Relaxed surfaces of CdZnIn4Se4S4 (F-43m)

Miller indices refer to the conventional cell with roughly a = 11.0 Å. A slab's termination, or an adsorbate's site, needn't be the most stable one. Unless it was free, the lattice is the bulk crystal's, which may come from another functional.

A (100) slab (4 Cd, 16 In, 16 S, 16 Se and 4 Zn atoms), relaxed in r2SCAN+rVV10 with the first 26 atoms held:
56
Lattice="7.776 0 0 0 15.552 0 0 0 25.3769" pbc="T T F"
S 1.798 3.888 11.211
S 5.978 3.888 11.211
S 1.798 11.664 11.211
S 5.978 11.664 11.211
In 0 1.986 11.284
In 0 5.79 11.284
In 0 9.762 11.284
In 0 13.566 11.284
Se 1.883 0 11.357
Se 5.893 0 11.357
Se 1.883 7.776 11.357
Se 5.893 7.776 11.357
Cd 3.888 3.888 12.688
Cd 3.888 11.664 12.688
Se 0 1.883 14.02
Se 0 5.893 14.02
Se 0 9.659 14.02
Se 0 13.669 14.02
In 1.986 0 14.093
In 5.79 0 14.093
In 1.986 7.776 14.093
In 5.79 7.776 14.093
S 3.888 1.798 14.166
S 3.888 5.978 14.166
S 3.888 9.574 14.166
S 3.888 13.754 14.166
Se 3.888 5.883 8.179
Se 3.888 9.669 8.179
Cd 0 0 8.252
Se 3.888 2.081 8.27
Se 3.888 13.471 8.27
S 0 2.299 8.541
S 0 13.253 8.541
S 0 5.593 8.629
S 0 9.959 8.629
In 2.065 4.058 8.727
In 5.711 4.058 8.727
In 2.065 11.494 8.727
In 5.711 11.494 8.727
Zn 3.888 0 9.713
Zn 3.888 7.776 9.831
Zn 0 3.989 15.62
Zn 0 11.563 15.62
In 3.888 2.306 16.605
In 3.888 13.246 16.605
In 3.888 5.949 16.681
S 2.092 7.776 16.746
S 5.684 7.776 16.746
In 3.888 9.603 16.681
S 2.331 0 16.809
S 5.445 0 16.809
Cd 0 0 17.048
Se 1.976 3.965 17.169
Se 5.8 3.965 17.169
Se 1.976 11.587 17.169
Se 5.8 11.587 17.169

A (310) slab (6 Cd, 24 In, 24 S, 24 Se and 6 Zn atoms), relaxed in r2SCAN+rVV10 with the first 34 atoms held:
84
Lattice="10.9969 0 0 0 17.3876 0 0 0 24.8669" pbc="T T F"
S 6.976 7.086 10.629
Se 1.332 6.901 10.722
In 9.593 6.993 10.676
In 4.094 15.611 10.713
Se 6.83 15.703 10.668
S 1.478 15.518 10.76
S 9.519 9.498 11.433
Se 4.167 0.842 11.51
In 6.903 9.544 11.526
In 6.903 0.888 11.602
Cd 5.498 5.216 11.564
Se 4.167 9.59 11.618
Zn 8.248 13.91 11.564
S 9.519 0.935 11.695
Se 1.332 3.532 12.406
In 4.094 12.209 12.415
S 1.478 12.302 12.368
S 6.976 3.347 12.499
In 9.593 3.44 12.452
Se 6.83 12.117 12.461
Se 9.665 6.058 13.248
S 4.021 14.714 13.172
Zn 2.749 1.739 13.303
In 1.404 6.104 13.34
Cd 0 10.433 13.303
In 1.404 14.761 13.265
S 4.021 6.151 13.434
Se 9.665 14.807 13.357
S 6.976 0.131 14.107
Se 6.83 8.748 14.145
In 9.593 0.038 14.153
S 1.478 8.563 14.238
In 4.094 8.656 14.191
Se 1.332 17.333 14.199
S 1.841 5.171 6.897
Se 6.601 5.489 6.867
S 9.387 16.642 7.639
In 4.059 5.711 7.655
Se 4.25 8.275 7.897
Se 4.489 16.626 8.019
In 6.879 7.822 8.215
S 9.415 7.957 8.181
In 7.115 16.881 8.256
Zn 7.667 4.126 8.475
Se 1.305 10.726 8.657
S 1.445 1.871 8.754
S 7.118 10.396 8.919
In 3.898 1.685 9.049
Se 6.65 2.02 9.013
In 9.707 10.365 9.097
In 1.333 4.408 9.165
Se 9.48 13.102 9.545
Cd 10.779 0.037 9.566
Zn 2.657 8.857 9.744
Cd 6.356 12.588 9.709
S 3.946 4.284 9.76
Se 9.647 4.398 9.807
S 3.964 13.177 9.914
In 1.114 13.02 9.994
In 6.612 2.629 14.873
S 9.462 2.472 14.952
Zn 8.155 6.792 15.122
Se 4.149 11.251 15.06
S 9.445 11.365 15.107
Cd 0.857 3.061 15.158
Se 3.982 2.546 15.322
Cd 5.28 15.612 15.301
In 6.832 11.241 15.701
In 4.209 5.284 15.77
In 9.396 13.964 15.818
S 1.62 5.253 15.948
Se 1.152 13.629 15.854
S 6.943 13.777 16.113
Se 6.803 4.923 16.209
Zn 2.169 11.523 16.391
In 1.617 16.155 16.611
S 3.916 7.692 16.686
In 1.38 7.827 16.652
Se 9.987 16.411 16.847
Se 9.748 7.374 16.97
In 9.557 9.938 17.212
S 3.889 16.395 17.228
Se 1.103 10.16 18
S 7.339 10.478 17.97

A (100) slab (2 Cd, 8 In, 8 S, 8 Se and 2 Zn atoms), relaxed in r2SCAN+rVV10 with the first 14 atoms held:
28
Lattice="7.776 0 0 0 7.776 0 0 0 24.0452" pbc="T T F"
S 0 2.09 9.879
S 0 5.686 9.879
Se 3.888 2.005 10.025
In 1.902 3.888 9.952
In 5.874 3.888 9.952
Se 3.888 5.771 10.025
Cd 0 0 11.357
Se 2.005 3.888 12.688
Se 5.771 3.888 12.688
S 2.09 0 12.835
S 5.686 0 12.835
In 3.888 1.902 12.761
In 3.888 5.874 12.761
Zn 0 3.888 14.106
Se 1.835 0 6.926
Se 5.941 0 6.926
In 0 1.973 7.344
S 1.768 3.888 7.339
S 6.008 3.888 7.339
In 0 5.803 7.344
Zn 3.888 0 8.281
In 1.708 0 15.277
In 6.068 0 15.277
S 3.888 1.548 15.577
Cd 3.888 3.888 15.606
S 3.888 6.228 15.577
Se 0 1.958 15.818
Se 0 5.818 15.818

A (311) slab (4 Cd, 16 In, 16 S, 16 Se and 4 Zn atoms), relaxed in r2SCAN+rVV10 with the first 21 atoms held:
56
Lattice="7.776 0 0 -3.888 12.895 0 0 0 27.6428" pbc="T T F"
Se 1.883 1.777 12.031
Se 5.893 1.777 12.031
S 3.888 8.382 12.039
Se 0 8.243 12.135
Cd 3.888 5.861 12.485
In 0 3.542 12.944
In -1.986 9.977 12.872
In 1.986 9.977 12.872
Zn 3.888 1.172 13.313
S 3.888 11.635 13.572
Se 0 11.649 13.741
S 1.798 5.231 13.821
S 5.978 5.231 13.821
In 0 6.983 14.566
Se -1.883 8.81 15.347
Se 1.883 8.81 15.347
S 0 2.521 15.355
Se 3.888 2.381 15.451
Cd 0 0 15.8
In 1.902 4.116 16.188
In 5.874 4.116 16.188
S 5.328 4.308 7.003
In 4.312 6.028 8.317
Se 2.223 7.683 8.404
S 3.822 1.442 8.547
Se -1.714 7.967 8.548
Se 0.032 1.268 8.724
In 5.833 3.009 9.057
In 2.031 2.85 9.641
In 3.999 9.19 9.66
Zn 0.227 7.08 9.851
Cd 0 12.292 9.86
S 3.954 4.546 10.35
Se 0.075 4.656 10.326
S 2.102 11.031 10.451
S -2.164 11.132 10.508
In 7.681 0.011 11.129
In 0.014 10.523 16.231
Zn 3.907 8.499 16.761
S 0.036 5.775 16.93
Se 3.899 5.885 17.017
S -1.783 12.275 17.018
S 1.792 12.334 17.064
In 3.862 1.1 17.928
Se 1.858 2.818 18.659
S 0.059 9.51 18.705
Se 5.597 3.103 18.825
Cd 0.967 7.177 18.87
Se 3.922 9.378 19.042
In 1.932 11.215 19.322
In -2.049 11.308 19.32
In 3.479 4.817 19.37
Zn -0.209 1.859 19.501
S -0.069 12.651 20.175
Se 3.779 12.703 20.625
S 2.25 6.284 20.761

A (110) slab (3 Cd, 12 In, 12 S, 12 Se and 3 Zn atoms), relaxed in r2SCAN+rVV10 with the first 14 atoms held:
42
Lattice="7.776 0 0 0 10.9969 0 0 0 24.2461" pbc="T T F"
S 3.888 6.976 11.078
Se 0 6.83 11.163
In 3.888 9.593 11.182
Se 3.888 1.332 11.285
In 0 4.094 11.266
S 0 1.478 11.37
In 1.902 1.404 13.168
In 5.874 1.404 13.168
S 1.798 4.021 13.168
S 5.978 4.021 13.168
Cd 3.888 5.498 13.168
Zn 0 8.248 13.168
Se 2.005 9.665 13.168
Se 5.771 9.665 13.168
S 0 1.665 6.9
Se 3.888 1.222 6.977
Se 0 6.527 7.326
S 3.888 7.349 7.424
In 0 3.898 7.745
In 3.888 9.848 7.807
Cd 0 0.361 8.977
Zn 3.888 2.431 9.011
In 1.985 6.931 9.145
In 5.791 6.931 9.145
Se 2.053 4.137 9.421
Se 5.723 4.137 9.421
S 1.928 9.586 9.427
S 5.848 9.586 9.427
S 0 1.4 15.03
Se 0 6.737 15.008
In 0 3.993 15.114
S 3.888 7.028 15.1
Se 3.888 1.43 15.151
In 3.888 9.672 15.249
Cd 0 10.153 16.196
Zn 3.888 3.487 16.446
In 1.979 6.871 16.681
In 5.797 6.871 16.681
S 2.109 9.273 17.223
S 5.666 9.273 17.223
Se 1.825 4.357 17.275
Se 5.951 4.357 17.275

A (331) slab (5 Cd, 20 In, 20 S, 20 Se and 5 Zn atoms), relaxed in r2SCAN+rVV10 with the first 28 atoms held:
70
Lattice="7.776 0 0 3.888 16.9473 0 0 0 27.1437" pbc="T T F"
Se 5.893 16.543 11.28
Se 9.659 16.543 11.28
Se 7.776 8 11.359
S 3.888 8.162 11.408
Zn 3.888 15.163 11.605
In 7.776 5.313 11.886
Cd 7.776 12.488 12.236
S 7.776 2.743 12.385
Se 3.888 2.62 12.502
S 5.686 11.049 12.575
S 9.866 11.049 12.575
In 1.986 8.503 13.175
In 5.79 8.503 13.175
In 7.776 16.928 13.23
Se 1.883 5.84 13.803
Se 5.893 5.84 13.803
Se 3.888 14.244 13.881
S 7.776 14.406 13.931
Zn 3.888 4.46 14.128
In 3.888 11.557 14.409
Cd 7.776 1.784 14.759
S 3.888 8.987 14.908
Se 7.776 8.864 15.025
S 2.09 0.345 15.098
S 5.686 0.345 15.098
In 5.874 14.746 15.698
In 9.678 14.746 15.698
In 7.776 6.224 15.752
Se 7.776 7.711 6.877
S 5.975 15.332 7.421
S 9.577 15.332 7.421
Zn 7.776 9.692 8.199
Cd 3.888 16.488 8.225
Se 5.6 10.631 8.303
Se 9.952 10.631 8.303
In 5.878 13.154 8.516
In 9.674 13.154 8.516
Se 3.888 1.876 8.795
S 7.776 1.919 8.816
In 7.776 6.461 8.957
In 7.776 16.219 9.163
S 1.736 4.888 9.924
S 6.04 4.888 9.924
S 7.776 13.646 10.039
Se 3.888 13.304 10.189
In 1.848 2.171 10.569
In 5.928 2.171 10.569
Cd 3.888 5.82 10.604
In 3.888 10.636 10.64
Se 5.895 12.007 16.249
Se 9.657 12.007 16.249
S 7.776 3.724 16.301
Se 3.888 3.506 16.457
Zn 7.776 10.401 17.003
In 3.888 0.752 17.083
S 7.776 15.181 17.395
S 1.965 6.537 17.499
S 5.811 6.537 17.499
Cd 3.888 8.393 17.457
Se 3.888 14.942 17.629
In 3.888 12.001 17.931
In 1.761 3.942 18.109
In 6.015 3.942 18.109
Zn 7.776 0.352 18.391
Se 2.032 1.448 18.968
Se 5.744 1.448 18.968
In 7.776 7.197 18.985
Se 7.776 9.686 19.252
S 3.888 10.053 19.277
S 7.776 4.808 19.857

A (210) slab (5 Cd, 20 In, 20 S, 20 Se and 5 Zn atoms), relaxed in r2SCAN+rVV10 with the first 28 atoms held:
70
Lattice="10.9969 0 0 -5.4984 12.2949 0 0 0 26.1178" pbc="T T F"
Cd 5.498 4.918 10.878
S -1.478 9.175 11.355
S 6.976 2.935 11.539
In 9.593 3.034 11.507
Se 1.332 3.131 11.474
In -4.094 9.208 11.453
Se 4.167 9.24 11.551
Zn 2.749 1.229 12.108
Se -1.332 5.513 12.665
Se -4.167 11.623 12.742
In 4.094 11.72 12.709
S 1.478 11.819 12.677
In 1.404 5.546 12.763
S 4.021 5.579 12.861
Cd 0 9.836 13.337
S 9.519 1.798 13.814
In 6.903 1.831 13.912
Se 6.83 8.049 13.933
Se 4.167 1.863 14.01
S 1.478 7.853 13.998
In 4.094 7.952 13.965
Zn -2.749 6.147 14.567
S 1.478 4.442 15.135
Se 4.167 10.431 15.124
Se 6.83 4.246 15.201
In 4.094 4.343 15.168
In -4.094 10.464 15.222
S -1.478 10.497 15.32
Se 4.227 8.147 7.394
S 1.784 2.26 7.64
Se 6.65 1.587 7.688
S -1.883 7.948 7.791
In 6.613 8.164 8.113
In 4.221 2.167 8.371
Se 1.289 10.302 8.632
S 4.231 4.588 8.737
Se -1.367 4.288 9.014
S -3.877 10.521 9.044
Cd 0.686 0.553 9.109
In -1.302 10.092 9.052
Zn 7.577 3.137 9.164
In 1.748 4.313 9.165
Zn 3.012 8.579 9.424
Se 1.297 6.708 10.096
In 6.892 0.121 10.161
In -1.476 6.738 10.189
Se 4.174 0.425 10.274
S 9.494 0.674 10.332
S 6.934 6.901 10.302
Cd -0.067 2.551 15.882
S 1.459 0.515 16.324
S 4.046 6.704 16.281
Se 6.821 0.539 16.395
Se -1.336 6.834 16.392
In 4.084 0.622 16.634
In 1.413 6.717 16.728
Zn 2.874 10.98 17.277
S -3.879 9.13 17.533
In 6.937 3.037 17.579
Se 4.261 3.083 17.637
In -1.257 9.43 17.563
Cd 6.156 6.813 17.655
S 9.436 2.693 17.873
Se 1.307 9.141 17.952
In -1.323 5.097 18.405
In -4.389 11.483 18.494
S -1.873 11.6 18.862
Se 1.102 5.44 18.992
S 7.238 5.152 19.106
Se 4.226 11.374 19.234

A (100) slab (4 Cd, 16 In, 16 S, 16 Se and 4 Zn atoms), relaxed in r2SCAN+rVV10 with the first 16 atoms held:
56
Lattice="7.776 0 0 0 15.552 0 0 0 25.5232" pbc="T T F"
Cd 0 0 11.357
Cd 0 7.776 11.357
Se 3.888 2.005 12.688
Se 3.888 5.771 12.688
Se 3.888 9.781 12.688
Se 3.888 13.547 12.688
S 0 2.09 12.835
In 1.902 3.888 12.761
In 5.874 3.888 12.761
S 0 5.686 12.835
S 0 9.866 12.835
In 1.902 11.664 12.761
In 5.874 11.664 12.761
S 0 13.462 12.835
Zn 3.888 0 14.106
Zn 3.888 7.776 14.106
Se 0 5.963 6.987
Se 0 9.589 6.987
S 3.888 6.015 7.325
S 3.888 9.536 7.325
In 1.982 7.776 7.502
In 5.794 7.776 7.502
Zn 0 4.592 8.882
Zn 0 10.96 8.882
S 2.065 0 9.668
S 5.711 0 9.668
In 3.888 5.821 9.868
In 3.888 9.731 9.868
Se 2.022 3.821 9.988
Se 5.754 3.821 9.988
S 2.11 7.776 10.04
S 5.665 7.776 10.04
Se 2.022 11.731 9.988
Se 5.754 11.731 9.988
In 3.888 1.691 10.088
In 3.888 13.861 10.088
In 0 1.761 15.315
In 0 13.791 15.315
S 1.772 3.807 15.4
S 6.004 3.807 15.4
Se 1.863 7.776 15.367
Se 5.913 7.776 15.367
S 1.772 11.745 15.4
S 6.004 11.745 15.4
In 0 5.724 15.542
In 0 9.828 15.542
Se 1.931 0 15.783
Se 5.845 0 15.783
Cd 3.888 4.664 16.494
Cd 3.888 10.888 16.494
In 1.991 7.776 18.025
In 5.785 7.776 18.025
Se 0 5.907 18.212
Se 0 9.645 18.212
S 3.888 6.058 18.489
S 3.888 9.493 18.489
